Relaxed structures from a DFT study of interstitial O near the interface of HfO2/SiO2 on Si(001)

They can include metastable forms and reference structures, such as a clean host or a free molecule. Learned potentials proposed many of the starting structures, and made any amorphous part.

A periodic cell (H4Hf33O131Si122, charge +1, net moment 1 μB), relaxed in HSE06:
290
Lattice="10.8885 0 0 0 10.8885 0 1.0762 -0.3654 37.9438" pbc="T T T"
O 2.833 2.769 0.172
O 8.291 8.144 0.222
Si 9.438 9.29 0.232
Si 4.015 3.887 0.26
Si 1.986 7.081 0.344
Si 1.577 1.762 0.4
Si 4.085 9.426 0.399
Si 7.494 1.822 0.549
Si 7.168 7 0.465
Si 9.164 3.598 0.594
Si 0.218 8.175 1.525
Si 2.812 0.091 1.603
Si 5.66 2.82 1.637
Si 8.467 0.043 1.705
Si 3.008 5.495 1.705
Si 5.609 8.229 1.729
Si 0.082 2.787 1.848
Si 8.269 5.405 1.768
Si 4.253 1.43 2.942
Si 9.735 6.823 2.942
Si 1.544 4.189 3.044
Si 1.503 9.569 2.965
Si 7.013 9.601 3.025
Si 6.909 4.13 3.147
Si 4.321 6.834 3.106
Si 9.764 1.318 3.181
Si 5.616 0.092 4.342
Si 8.333 2.732 4.439
Si 2.92 2.78 4.369
Si 0.143 5.511 4.378
Si 2.883 8.231 4.352
Si 8.376 8.184 4.357
Si 0.24 -0.026 4.485
Si 5.624 5.496 4.521
Si 1.471 6.89 5.678
Si 4.259 9.621 5.689
Si 1.593 1.409 5.764
Si 6.96 1.393 5.776
Si 4.238 4.124 5.798
Si 9.72 4.117 5.764
Si 7.034 6.853 5.795
Si 9.706 9.523 5.772
Si 2.787 5.524 7.011
Si 5.636 8.29 7.049
Si 8.348 0.016 7.114
Si 2.939 0.059 7.138
Si 0.217 2.756 7.134
Si 11.061 8.187 7.141
Si 5.63 2.763 7.155
Si 8.381 5.463 7.171
Si 4.057 7.036 8.245
Si 9.745 1.348 8.465
Si 4.324 1.382 8.516
Si 7.106 3.993 8.519
Si 1.586 4.137 8.48
Si 9.754 6.809 8.525
Si 7.024 9.543 8.493
Si 1.522 9.591 8.457
O 4.846 5.984 9.174
Si 11.057 -0.009 9.84
Si 2.993 2.795 9.846
Si 2.877 8.276 9.822
Si 5.706 0.024 9.869
Si 8.42 2.645 9.886
Si 11.113 5.443 9.88
Si 8.374 8.16 9.878
Si 5.895 5.189 10.104
Si 1.609 1.364 11.068
Si 9.736 4.064 11.206
Si 1.63 6.804 11.188
Si 4.381 9.51 11.177
Si 7.062 1.313 11.304
Si 7.101 6.777 11.305
Si 9.734 9.505 11.263
Si 4.389 3.964 11.393
Si 3.018 0.064 12.414
Si 11.11 2.629 12.443
Si 8.438 5.427 12.648
Si 3.023 5.489 12.585
Si 5.704 8.145 12.629
Si 11.155 8.138 12.577
Si 8.361 -0.085 12.706
Si 5.737 2.621 12.762
Si 1.585 4.022 13.695
Si 1.711 9.578 13.737
Si 9.818 1.292 13.917
Si 4.32 1.232 14
Si 9.82 6.789 13.981
Si 4.284 6.885 14.044
Si 7.068 4.083 14.058
Si 7.027 9.437 14.156
Si 2.655 2.493 15.075
Si 11.019 5.143 15.106
Si 0.59 0.154 15.157
Si 8.785 2.934 15.212
Si 3.301 8.725 15.233
Si 5.886 5.735 15.32
Si 5.129 10.321 15.286
Si 8.282 7.816 15.474
O 1.577 1.378 15.578
O 9.916 4.039 15.665
O 7.102 6.731 15.743
H 0.934 5.729 16.196
O 3.045 3.324 16.406
O 8.233 2.155 16.529
O 11.237 10.218 16.547
H 5.418 -0.157 16.688
O 5.129 5.404 16.716
O 2.504 8.612 16.685
O 8.928 8.088 16.956
Si 1.31 9.341 17.541
O 6.503 3.548 17.833
Si 7.88 2.714 18.012
Si 2.598 3.374 17.964
O 10.06 5.912 17.972
O 1.084 3.981 18.098
Si 5.336 4.63 18.116
Si 9.807 7.496 18.203
O 11.242 8.239 18.224
O 9.235 3.485 18.492
O 2.677 1.886 18.554
O 3.852 4.186 18.62
Si 10.514 4.501 18.657
O 1.994 10.253 18.68
O 7.442 1.523 18.978
O 5.968 5.544 19.285
Si 2.076 0.753 19.521
O 9.026 7.735 19.624
O 0.569 1.254 19.876
O 6.663 10.081 19.968
O 10.714 4.76 20.221
Si 7.531 0.548 20.253
O 9.128 0.268 20.42
Si 6.379 5.189 20.814
O 2.938 0.593 20.864
Si 10.39 1.034 21.044
O 7.817 4.535 21.097
Si 9.197 7.99 21.222
Hf 5.99 8.809 21.301
O 5.267 4.171 21.437
O 6.368 6.668 21.494
O 7.08 1.204 21.645
O 10.356 8.955 21.597
O 3.241 5.773 21.667
Hf 9.707 4.471 21.834
O 10.034 2.422 21.879
O 4.144 8.241 21.867
O 7.849 8.564 22.03
O 9.313 6.582 22.071
O 1.551 7.719 22.144
O 2.843 3.161 22.17
Si 3.876 4.383 22.197
O 11.035 0.287 22.328
Si 3.01 7.204 22.366
O 5.405 10.273 22.576
Hf 3.132 1.052 22.782
O 11.27 4.819 23.149
Hf 0.692 9.247 23.122
Hf 7.569 6.649 23.323
O 2.587 9.972 23.278
Hf 6.572 0.86 23.531
O 4.887 1.955 23.572
O 1.575 1.835 23.718
O 3.83 4.616 23.85
O 6.461 5.026 23.824
Hf 10.428 1.557 23.943
O 8.846 4.879 23.942
O 8.399 2.003 23.998
O 3.342 7.228 24.038
O 5.871 7.625 24.034
Hf 4.433 9.208 24.123
Hf 1.834 3.845 24.176
Hf 10.415 6.048 24.727
O 11.452 7.843 24.654
O 10.628 10.628 24.728
O 8.717 7.455 24.779
O 6.206 10.169 24.895
Hf 7.49 3.624 25.012
Hf 5.031 5.936 24.986
O 3.699 0.353 25.058
O 10.993 3.079 25.254
O 6.567 1.693 25.528
O 1.364 5.499 25.455
Hf 4.527 2.21 25.703
O 2.702 3.022 25.892
O 5.574 4.026 25.93
Hf 2.144 7.333 26.005
O 3.695 8.792 26.02
O 6.683 6.288 26.326
O 3.743 6.044 26.505
O 8.596 9.783 26.515
O 9.774 6.012 26.602
Hf 6.815 -0.229 26.754
Hf 8.288 7.598 26.777
Hf 10.514 10.445 26.781
O 1.442 0.791 26.854
O 7.972 3.772 26.909
O 1.267 9.138 26.864
Hf 3.006 10.49 26.9
O 9.915 1.473 27.039
Hf 0.922 2.728 27.154
O 4.676 0.918 27.343
O 6.494 8.839 27.559
Hf 6.496 4.937 27.892
O 9.964 7.949 28.012
O 1.926 6.916 28.06
O 7.245 1.154 28.183
O 10.371 3.929 28.201
O 2.225 3.801 28.318
Hf 8.857 2.514 28.373
O 4.892 3.699 28.465
Hf 3.364 5.484 28.485
O 8.013 6.19 28.542
Hf 9.944 5.875 28.736
O 5.202 6.415 28.844
O 2.759 9.731 28.862
O 10.607 10.343 28.863
Hf 0.821 8.528 28.963
Hf 5.577 1.896 29.193
O 0.905 1.883 29.358
O 7.28 3.481 29.404
Hf 5.753 8.353 29.384
O 5.382 10.5 29.642
O 3.713 1.525 29.899
O 11.049 6.957 30.108
Hf 2.338 2.988 30.198
O 9.248 1.886 30.266
O 2.875 5.126 30.372
O 7.364 8.241 30.37
Hf 3.585 10.383 30.512
Hf 10.874 0.502 30.573
O 9.527 4.659 30.76
O 4.398 8.502 30.894
O 0.9 9.377 30.873
O 5.842 2.501 31.24
Hf 7.912 3.255 31.386
O 1.927 0.867 31.604
O 1.052 3.704 31.665
Si 7.701 8.431 31.934
Si 10.572 4.513 31.969
O 3.499 3.408 32.056
O 7.056 4.936 32.079
Hf 11.147 7.88 32.117
O 9.159 7.869 32.195
O 9.867 0.111 32.274
O 2.387 7.233 32.254
O 7.451 9.973 32.325
Hf 2.505 5.208 32.444
Si 4.814 2.612 32.502
O 7.81 1.732 32.641
O 11.23 5.832 32.611
O 6.497 7.608 32.749
O 3.2 9.861 32.698
Si 8.401 0.268 32.92
O 4.232 1.142 32.893
O 4.719 5.973 32.943
Hf 4.048 7.977 32.943
Si 2.726 0.492 32.988
O 9.771 3.614 33.092
Si 6.366 5.96 33.08
O 5.416 3.324 33.842
O 11.18 8.726 33.92
O 1.906 0.801 34.311
O 2.423 5.232 34.415
O 8.254 0.087 34.548
O 7.176 5.858 34.497
Si 9.977 3.457 34.74
O 3.411 7.65 34.814
O 11.499 2.905 35.1
O 9.252 7.474 35.249
O 3.474 2.543 35.349
O 8.793 2.521 35.279
O 9.612 4.922 35.31
Si 10.745 8.151 35.345
Si 1.942 1.97 35.437
Si 5.097 2.806 35.361
Si 2.436 6.489 35.419
O 6.193 1.596 35.526
Si 8.467 6.077 35.459
Si 7.803 1.263 35.55
O 11.824 7.018 35.744
O 5.414 3.816 36.611
O 10.773 9.238 36.593
O 1.851 1.281 36.907
O 2.864 5.923 36.893
O 7.827 6.035 36.958
O 8.129 0.803 37.062
H 5.807 9.627 37.132
H 10.738 3.66 37.218
O 4.069 7.933 37.897

A periodic cell (H8Hf66O261Si244), relaxed in HSE06:
579
Lattice="10.8885 10.8885 0 -10.8885 10.8885 0 1.0762 -0.3654 37.9438" pbc="T T T"
O 2.848 13.638 0.146
O -2.584 8.121 0.197
Si -1.439 9.273 0.25
O -8.037 13.618 0.153
O -2.567 19.006 0.207
Si -6.861 14.743 0.286
Si 4.03 14.756 0.277
Si -1.425 20.159 0.261
Si 1.592 1.733 0.419
Si 1.999 7.06 0.367
Si -6.792 9.403 0.423
Si 4.103 9.397 0.418
Si 1.595 12.633 0.411
Si 2.003 17.953 0.368
Si -3.708 6.985 0.478
Si -3.686 17.868 0.494
Si -1.713 3.574 0.613
Si -3.387 12.693 0.575
Si 7.504 12.685 0.575
Si -1.715 14.471 0.614
Si 0.231 8.157 1.526
Si 0.243 19.043 1.546
Si -8.064 10.952 1.625
Si 2.825 10.959 1.602
Si 5.67 13.686 1.644
Si 3.019 5.467 1.71
Si -5.264 8.207 1.74
Si 5.632 8.201 1.74
Si -2.412 10.912 1.708
Si 8.482 10.906 1.714
Si -5.221 13.677 1.66
Si 3.025 16.363 1.71
Si -2.608 5.389 1.769
Si 0.098 13.661 1.849
Si -2.581 16.282 1.8
Si 0.099 2.765 1.853
Si -1.142 6.804 2.948
Si -9.361 9.539 2.999
Si -3.867 9.586 3.038
Si 1.512 9.555 2.968
Si 7.032 9.574 3.044
Si -6.623 12.278 2.979
Si 4.265 12.292 2.952
Si -1.104 17.69 2.994
Si 1.556 4.164 3.063
Si -6.548 6.81 3.121
Si 4.333 6.811 3.114
Si 1.556 15.062 3.056
Si -1.104 1.293 3.189
Si -3.966 4.112 3.151
Si -1.113 12.193 3.183
Si -3.97 15.007 3.154
Si -2.499 8.173 4.349
Si 2.891 8.212 4.346
Si 5.627 10.949 4.346
Si -2.539 2.709 4.431
Si 0.153 5.492 4.376
Si -7.976 8.197 4.383
Si -5.263 10.929 4.383
Si -7.957 13.642 4.383
Si -2.547 13.608 4.432
Si 2.925 13.644 4.36
Si 0.212 16.386 4.435
Si -2.486 19.053 4.373
Si -5.247 5.473 4.527
Si 5.635 5.48 4.526
Si -10.63 10.841 4.495
Si 0.248 10.848 4.481
Si 1.469 6.883 5.675
Si 4.262 9.596 5.697
Si -1.153 4.091 5.764
Si 4.244 4.113 5.806
Si -3.831 6.839 5.792
Si 7.045 6.838 5.803
Si -6.6 9.548 5.757
Si -1.178 9.517 5.771
Si -9.276 12.265 5.786
Si -3.923 12.276 5.779
Si 1.596 12.282 5.763
Si 6.983 12.25 5.771
Si -1.163 14.993 5.765
Si 4.253 14.974 5.791
Si 1.572 17.736 5.775
Si -1.148 20.385 5.792
Si 2.788 5.521 7.001
Si 0.231 2.737 7.133
Si -5.223 8.193 7.13
Si 0.175 8.179 7.136
Si 5.645 8.266 7.057
Si -2.539 10.901 7.104
Si 2.94 10.933 7.132
Si 8.369 10.884 7.111
Si 0.208 13.627 7.122
Si 5.641 13.621 7.126
Si 2.914 16.362 7.128
Si -2.494 5.451 7.15
Si -7.928 10.911 7.159
Si -5.254 13.642 7.157
Si -2.497 16.339 7.172
Si 0.214 19.048 7.161
Si 4.051 7.024 8.249
Si -1.158 1.361 8.466
Si -3.881 4.08 8.484
Si 1.588 4.137 8.479
Si -6.586 6.808 8.482
Si -1.141 6.807 8.521
Si -9.307 9.528 8.493
Si -3.853 9.546 8.495
Si 7.024 9.541 8.491
Si 1.517 9.587 8.456
Si -1.154 12.235 8.464
Si -6.561 12.265 8.527
Si 4.317 12.268 8.505
Si -3.789 14.885 8.52
Si 1.567 15.001 8.481
Si -1.131 17.691 8.532
O 4.772 5.935 9.197
Si 2.994 2.798 9.844
Si -5.231 5.441 9.85
Si 2.874 8.277 9.815
Si 0.158 10.878 9.826
Si 11.074 10.868 9.826
Si 8.36 13.594 9.841
Si 2.96 13.667 9.825
Si 0.221 5.444 9.868
Si -7.927 8.177 9.853
Si -2.514 8.172 9.87
Si 8.373 8.162 9.87
Si -5.181 10.905 9.871
Si 5.7 10.915 9.852
Si -2.477 13.535 9.882
Si 0.222 16.324 9.883
Si -5.009 16.076 10.1
Si 1.589 1.382 11.063
Si 1.584 12.25 11.063
Si -1.186 4.08 11.18
Si -3.89 6.808 11.21
Si 1.622 6.808 11.183
Si -6.52 9.524 11.195
Si 4.37 9.521 11.168
Si -1.166 14.953 11.206
Si 1.599 17.701 11.213
Si 7.083 6.788 11.288
Si -1.16 9.514 11.261
Si 9.717 9.528 11.252
Si -3.833 12.206 11.306
Si 7.039 12.241 11.27
Si 4.329 14.983 11.255
Si 4.385 3.967 11.403
Si 0.191 2.649 12.418
Si -7.896 10.968 12.404
Si 2.993 10.954 12.392
Si 0.207 13.52 12.434
Si -2.535 5.454 12.558
Si 3.01 5.498 12.585
Si 0.255 8.145 12.563
Si -5.197 8.167 12.628
Si 5.696 8.159 12.615
Si 5.691 13.608 12.643
Si -2.473 16.321 12.633
Si 2.982 16.39 12.592
Si 0.235 19.053 12.575
Si -2.531 10.813 12.709
Si 8.341 10.84 12.68
Si -5.158 13.511 12.766
Si 1.557 4.035 13.687
Si -9.201 9.596 13.736
Si 1.691 9.586 13.731
Si 1.56 14.914 13.701
Si -1.136 6.8 13.914
Si -1.078 12.193 13.923
Si 4.301 12.188 13.918
Si 9.8 12.199 13.906
Si -6.624 6.899 14.039
Si 4.273 6.908 14.04
Si -6.591 12.133 13.992
Si 7.029 14.999 14.006
Si -1.096 17.69 13.97
Si 7.019 9.465 14.132
Si -3.835 14.985 14.059
Si -3.872 9.45 14.157
Si 0.065 5.162 15.049
Si 2.632 2.505 15.062
Si 2.646 13.391 15.061
Si 0.104 16.046 15.093
Si 0.572 0.175 15.15
Si -2.147 2.954 15.167
Si -7.608 8.738 15.218
Si 3.302 8.766 15.211
Si 5.121 10.39 15.22
Si 0.587 11.056 15.15
Si -2.115 13.839 15.204
Si -5.017 5.748 15.302
Si 5.874 5.757 15.31
Si -5.78 10.333 15.273
Si -2.628 7.82 15.455
Si 8.262 7.837 15.461
O 1.552 1.401 15.593
O -1.029 4.066 15.645
O 1.59 12.263 15.589
O -0.992 14.946 15.682
O -3.802 6.734 15.759
O 7.083 6.756 15.755
H 0.844 5.787 16.14
H 0.908 16.641 16.181
O 3.048 3.328 16.398
O 3.053 14.207 16.404
O -2.667 13.06 16.53
O 8.184 13.079 16.499
O 0.33 21.129 16.55
O 0.341 10.236 16.551
H 5.403 10.82 16.619
O 5.128 5.414 16.717
O 2.52 8.652 16.681
H -5.496 10.738 16.679
O 5.133 16.275 16.708
O 2.488 19.513 16.682
O -1.958 8.086 16.939
O -1.974 18.989 16.954
Si 1.311 9.357 17.526
Si 1.296 20.246 17.527
Si 2.595 3.384 17.947
O -4.393 14.444 17.858
O 6.484 14.427 17.894
O -0.836 5.918 17.985
Si -3.012 13.613 18.009
Si 7.873 13.604 17.996
Si 2.593 14.27 17.952
O -0.835 16.816 17.986
O 1.08 3.991 18.082
Si 5.328 4.642 18.111
O 1.078 14.876 18.091
Si 5.324 15.526 18.115
Si -1.079 7.507 18.184
O 0.359 8.243 18.209
Si -1.092 18.402 18.194
O 0.34 19.148 18.227
O -1.656 3.481 18.478
O -1.659 14.382 18.501
O 3.843 4.199 18.617
Si -0.38 4.5 18.64
O -8.218 12.791 18.56
O 2.673 12.788 18.565
O 3.836 15.092 18.622
Si -0.378 15.398 18.648
O -8.904 10.264 18.678
O 1.98 10.26 18.689
O -3.438 12.418 18.984
O 7.476 12.389 18.958
O -4.94 5.563 19.288
O 5.955 5.555 19.292
Si 2.07 11.65 19.519
Si -8.819 11.651 19.513
O -1.854 7.754 19.616
O -1.867 18.639 19.627
O 0.563 1.261 19.881
O 0.566 12.155 19.887
O -4.225 10.09 19.975
O 6.666 10.082 19.973
O -0.177 4.739 20.212
Si 7.535 11.44 20.248
O -0.172 15.645 20.219
Si -3.357 11.446 20.256
O 9.127 11.148 20.45
O -1.762 11.158 20.437
Si -4.512 5.194 20.806
Si -4.51 16.08 20.812
O -7.957 11.489 20.862
O 2.932 11.488 20.867
Si -0.496 1.035 21.052
O -3.073 4.542 21.095
Si -0.499 11.928 21.052
O -3.071 15.429 21.102
Si -1.688 7.993 21.214
Si -1.692 18.883 21.223
Hf -4.895 8.81 21.297
Hf 5.994 8.806 21.297
O -5.618 15.059 21.444
O 5.269 15.062 21.44
O -4.521 6.669 21.499
O 6.367 6.668 21.503
O -0.532 8.955 21.611
O -3.811 12.102 21.649
O 7.07 12.106 21.634
O -0.535 19.843 21.616
O 3.245 5.777 21.673
O 3.243 16.665 21.673
Hf -1.179 4.472 21.825
Hf -1.177 15.364 21.828
O -0.853 2.421 21.891
O -6.739 8.245 21.879
O 4.149 8.245 21.884
O -0.855 13.313 21.892
O -3.037 8.563 22.027
O 7.848 8.564 22.036
O -1.573 6.583 22.064
O -1.575 17.472 22.072
O 2.844 3.166 22.176
Si 3.88 4.386 22.201
O 1.554 7.721 22.153
O 2.844 14.055 22.177
Si 3.88 15.275 22.2
O 1.555 18.611 22.152
O 0.159 0.29 22.334
O 0.149 11.179 22.335
Si 3.013 7.205 22.375
Si 3.014 18.095 22.373
O -5.475 10.271 22.58
O 5.414 10.27 22.576
Hf -7.757 11.941 22.776
Hf 3.131 11.942 22.779
O 0.383 4.818 23.15
Hf 0.695 9.25 23.129
Hf 0.696 20.138 23.131
O 0.384 15.708 23.153
Hf -3.314 6.647 23.32
O -8.295 9.976 23.283
O 2.59 9.975 23.283
Hf -3.316 17.535 23.326
Hf -4.314 11.749 23.533
Hf 6.576 11.751 23.523
O -6.002 12.839 23.575
O 4.888 12.841 23.572
O 1.581 1.835 23.724
O 1.578 12.724 23.722
O -4.423 5.025 23.828
O -4.424 15.912 23.83
Hf -0.455 1.558 23.948
O 3.834 4.617 23.854
O -2.039 4.88 23.944
Hf -0.457 12.447 23.95
O 3.835 15.507 23.853
O -2.039 15.768 23.949
O 3.345 7.227 24.046
O -5.011 7.623 24.042
O 5.876 7.622 24.046
O -2.486 12.89 24.007
O 8.403 12.889 24
O 3.346 18.118 24.045
Hf -6.448 9.209 24.128
Hf 4.44 9.209 24.125
Hf 1.837 3.846 24.179
Hf 1.838 14.734 24.18
Hf -0.47 6.048 24.728
O 0.567 7.844 24.66
O -0.255 10.628 24.735
O 10.634 10.628 24.734
Hf -0.47 16.937 24.732
O 0.569 18.732 24.662
O -2.168 7.453 24.779
O -2.168 18.342 24.784
O -4.675 10.169 24.899
O 6.214 10.171 24.894
Hf 5.036 5.934 24.994
Hf -3.394 14.512 25.019
Hf 7.495 14.512 25.015
Hf 5.038 16.824 24.991
O -7.181 11.236 25.069
O 3.706 11.238 25.064
O 0.11 3.078 25.259
O 0.11 13.967 25.261
O 1.369 5.5 25.456
O -4.32 12.581 25.531
O 6.571 12.582 25.526
O 1.37 16.388 25.458
Hf -6.358 13.094 25.708
Hf 4.533 13.094 25.706
O 2.707 3.022 25.895
O 2.709 13.91 25.894
O -5.31 14.912 25.935
O 5.58 14.912 25.932
Hf 2.15 7.332 26.011
O -7.185 8.79 26.027
O 3.702 8.791 26.024
Hf 2.151 18.22 26.012
O -4.198 6.286 26.331
O 6.691 6.285 26.332
O 3.748 6.042 26.51
O -2.285 9.782 26.52
O 8.604 9.781 26.52
O 3.749 16.93 26.509
O -1.108 6.012 26.604
O -1.108 16.9 26.608
Hf -2.593 7.595 26.78
Hf 8.295 7.595 26.783
Hf -0.367 10.444 26.789
Hf 10.523 10.443 26.789
Hf -4.067 10.66 26.759
Hf 6.822 10.659 26.753
O 1.452 0.787 26.859
O -2.908 3.77 26.91
O 1.275 9.136 26.871
Hf -7.874 10.486 26.911
Hf 3.014 10.487 26.909
O 1.451 11.676 26.858
O -2.91 14.658 26.914
O 1.276 20.024 26.872
O -0.964 1.47 27.044
O -0.966 12.36 27.046
Hf 0.931 2.725 27.162
Hf 0.931 13.614 27.162
O -6.203 11.804 27.349
O 4.686 11.803 27.345
O -4.389 8.84 27.564
O 6.5 8.84 27.563
Hf -4.384 4.933 27.898
Hf -4.384 15.823 27.901
O -0.918 7.948 28.017
O -0.918 18.837 28.02
O 1.935 6.915 28.066
O 1.938 17.804 28.067
O -0.509 3.928 28.202
O -3.634 12.044 28.186
O 7.254 12.043 28.181
O -0.509 14.817 28.204
O 2.235 3.8 28.321
O 2.235 14.688 28.321
Hf -2.022 13.402 28.383
Hf 8.866 13.4 28.379
Hf 3.373 5.483 28.494
O -2.868 6.189 28.545
O -5.986 14.587 28.473
O 4.902 14.585 28.469
Hf 3.374 16.37 28.493
O -2.869 17.078 28.548
Hf -0.936 5.873 28.744
Hf -0.937 16.761 28.747
O -5.676 6.413 28.847
O 5.211 6.414 28.848
O -8.121 9.732 28.873
O 2.769 9.731 28.87
O -0.273 10.342 28.868
O 10.617 10.342 28.868
Hf 0.828 8.525 28.973
Hf 0.828 19.413 28.975
Hf -5.3 12.785 29.205
Hf 5.588 12.783 29.201
O 0.915 1.882 29.36
Hf -5.127 8.351 29.392
Hf 5.762 8.352 29.392
O 0.914 12.771 29.359
O -3.597 14.37 29.413
O 7.292 14.368 29.408
O 5.396 10.503 29.649
O -5.492 10.503 29.651
O -7.166 12.413 29.901
O 3.721 12.412 29.897
O 0.171 6.951 30.108
O 0.172 17.839 30.111
Hf 2.348 2.987 30.205
Hf 2.348 13.875 30.204
O -1.627 12.773 30.27
O 9.26 12.771 30.267
O 2.885 5.121 30.377
O -3.516 8.237 30.375
O 7.371 8.234 30.377
O 2.888 16.009 30.376
Hf -7.288 10.384 30.524
Hf 3.6 10.384 30.522
Hf -0.003 11.387 30.582
Hf 10.886 11.387 30.582
O -1.35 4.656 30.762
O -1.35 15.549 30.76
O -6.48 8.502 30.898
O 4.409 8.502 30.898
O 0.902 9.372 30.879
O 0.9 20.261 30.882
O -5.039 13.394 31.247
O 5.85 13.389 31.242
Hf -2.965 14.143 31.402
Hf 7.923 14.142 31.396
O 1.936 0.861 31.605
O 1.936 11.751 31.603
O 1.06 3.698 31.669
O 1.06 14.589 31.667
Si -3.177 8.423 31.94
Si 7.711 8.423 31.942
Si -0.308 4.507 31.976
Si -0.308 15.397 31.973
O 3.508 3.403 32.061
O -3.825 4.934 32.078
Hf 0.271 7.876 32.135
O 3.508 14.29 32.059
O -3.819 15.823 32.095
Hf 0.27 18.765 32.139
O -1.718 7.859 32.19
O -1.719 18.748 32.193
O 2.399 7.227 32.257
O -3.424 9.964 32.33
O 7.465 9.966 32.327
O -1.012 10.997 32.277
O 9.876 10.998 32.278
O 2.398 18.116 32.258
Hf 2.515 5.202 32.459
Si -6.065 13.498 32.514
Si 4.824 13.495 32.509
Hf 2.517 16.09 32.459
O 0.353 5.827 32.613
O -3.073 12.609 32.635
O 7.816 12.611 32.634
O 0.353 16.715 32.615
O -7.683 9.854 32.699
O 3.203 9.854 32.698
O -4.382 7.602 32.753
O 6.508 7.603 32.759
Si -2.478 11.15 32.93
Si 8.41 11.151 32.929
O -6.648 12.021 32.88
O 4.242 12.018 32.876
O 4.729 16.856 32.944
O 4.732 5.969 32.951
Hf -6.833 7.97 32.959
Hf 4.056 7.97 32.959
Si -8.155 11.375 32.994
Si 2.733 11.375 32.992
O -1.111 3.607 33.094
Si -4.512 5.952 33.088
Si 6.379 5.955 33.101
O -1.112 14.494 33.088
O 5.427 14.201 33.847
O 0.292 8.724 33.927
O -5.466 14.204 33.854
O 0.291 19.612 33.932
O 1.914 0.792 34.313
O 1.913 11.683 34.31
O 2.437 5.229 34.419
O 2.442 16.115 34.419
O -3.701 5.847 34.498
O -3.704 16.745 34.515
O -2.624 10.971 34.553
O 8.261 10.97 34.551
Si -0.903 14.337 34.745
Si -0.903 3.447 34.751
O 3.415 7.642 34.816
O 3.418 18.528 34.816
O 0.62 2.891 35.098
O 0.62 13.783 35.092
O -1.631 7.465 35.239
O 3.482 2.532 35.34
O -1.267 4.915 35.309
O -2.094 13.403 35.266
O 3.483 13.423 35.333
O 8.796 13.4 35.27
O -1.264 15.806 35.299
O -1.63 18.356 35.253
Si 2.443 6.48 35.437
Si -0.142 8.147 35.358
Si 1.952 12.848 35.447
Si -5.783 13.683 35.38
Si 5.107 13.686 35.376
Si 2.446 17.365 35.438
Si -0.137 19.034 35.365
Si 1.952 1.954 35.453
Si -2.414 6.069 35.473
O -4.689 12.466 35.518
O 6.2 12.47 35.522
Si -2.409 16.957 35.483
Si -3.077 12.143 35.565
Si 7.811 12.141 35.567
O 0.937 7.005 35.728
O 0.94 17.887 35.726
O -0.104 9.227 36.6
O -5.46 14.683 36.627
O 5.428 14.694 36.617
O -0.088 20.11 36.611
O 1.867 1.256 36.911
O 2.866 5.915 36.901
O 1.866 12.154 36.907
O 2.868 16.804 36.904
O -3.056 6.025 36.961
O -3.032 16.897 36.98
H 5.824 9.597 37.148
O -2.747 11.692 37.069
O 8.144 11.683 37.069
H -0.154 3.623 37.226
H -5.069 9.614 37.159
H -0.165 14.531 37.226
O -6.803 7.913 37.891
O 4.092 7.901 37.898
